Relaxed point defects in KSrCeBiO6 (P-1)

Each is one defect in a periodic cell, named by the atoms that it adds and removes. Nearby atoms may have rearranged, and its site needn't be the most stable one. Unless it was free, the lattice is the bulk crystal's, which may come from another functional.

One Bi vacancy (Bi7Ce8K8O48Sr8, net moment 1 μB), relaxed in r2SCAN:
79
Lattice="6.0184 6.0186 8.4346 6.0041 -6.0312 -8.4584 -12.0155 0.0495 -16.9124" pbc="T T T"
O -4.143 -5.281 -20.961
O -2.754 -3.272 -19.027
K -5.908 -2.976 -19.035
O -4.171 -1.242 -17.268
Bi -3.004 -2.982 -16.919
Ce -6.014 0.014 -16.905
O -1.418 -1.686 -16.766
O -7.367 -1.679 -16.683
O -1.836 -4.723 -16.57
Sr -2.931 -0.045 -15.099
O 0.432 0.078 -15.115
K -0.099 -2.989 -14.804
O -3.253 -2.693 -14.811
Sr -9.127 0.002 -14.832
O -5.439 0.002 -14.728
O -7.503 1.41 -13.185
O -1.864 -0.684 -12.877
O -1.917 0.701 -12.9
Ce -3.082 -2.914 -12.657
Bi -6.006 0.033 -12.69
Ce -8.929 2.981 -12.722
Ce -3.015 2.975 -12.631
O 1.928 -0.647 -12.503
O 1.379 -4.415 -12.44
O -4.623 1.569 -12.33
O -4.509 -1.344 -12.195
O -6.573 0.064 -10.652
O 3.169 -2.885 -10.581
K -6.01 3.132 -10.587
K 0.115 -2.762 -10.536
Sr -2.884 0.065 -10.548
O -2.543 2.697 -10.527
O -0.421 -0.025 -10.289
Sr 2.942 0.099 -10.304
O -4.088 4.737 -8.994
O -4.645 1.745 -8.697
O 1.429 1.74 -8.638
Bi 3.004 -3.007 -8.463
O 1.789 -1.328 -8.491
Ce -5.997 0.052 -8.475
Bi -2.997 3.043 -8.473
O 4.219 -4.686 -8.434
Ce -0.066 0.049 -8.368
O 4.573 -1.629 -8.204
O -1.523 -1.653 -7.965
O -1.905 1.348 -7.951
K 5.893 -3.252 -6.389
K 0.017 2.953 -6.358
O -3.45 3.388 -6.418
O 2.839 -3.13 -6.345
Sr -3.045 -0.222 -6.287
Sr 3.087 -0.221 -6.313
O 6.418 0.024 -6.294
O 0.546 0.083 -6.198
O -1.37 4.516 -4.615
O 4.63 -1.599 -4.486
O -1.683 1.33 -4.53
O 4.349 1.322 -4.516
Ce -2.978 3.11 -4.315
Bi 0.002 0.008 -4.234
Bi 6.013 0.002 -4.246
O 7.677 -1.318 -3.975
O 1.687 -1.313 -3.938
O 1.426 1.57 -3.88
O -0.542 -0.066 -2.269
O 5.609 -0.019 -2.197
Sr 3.049 0.239 -2.18
Sr 8.94 0.225 -2.178
K -0.062 3.124 -2.107
O 3.479 3.084 -2.102
O 1.527 1.67 -0.502
O 7.454 1.634 -0.287
O 1.783 4.738 -0.256
Ce 0.07 -0.032 -0.099
Bi 3.011 3.018 -0.016
O 4.24 1.298 0.224
K 6.084 2.911 2.074
O 2.544 2.951 2.069
O 4.597 4.465 3.847
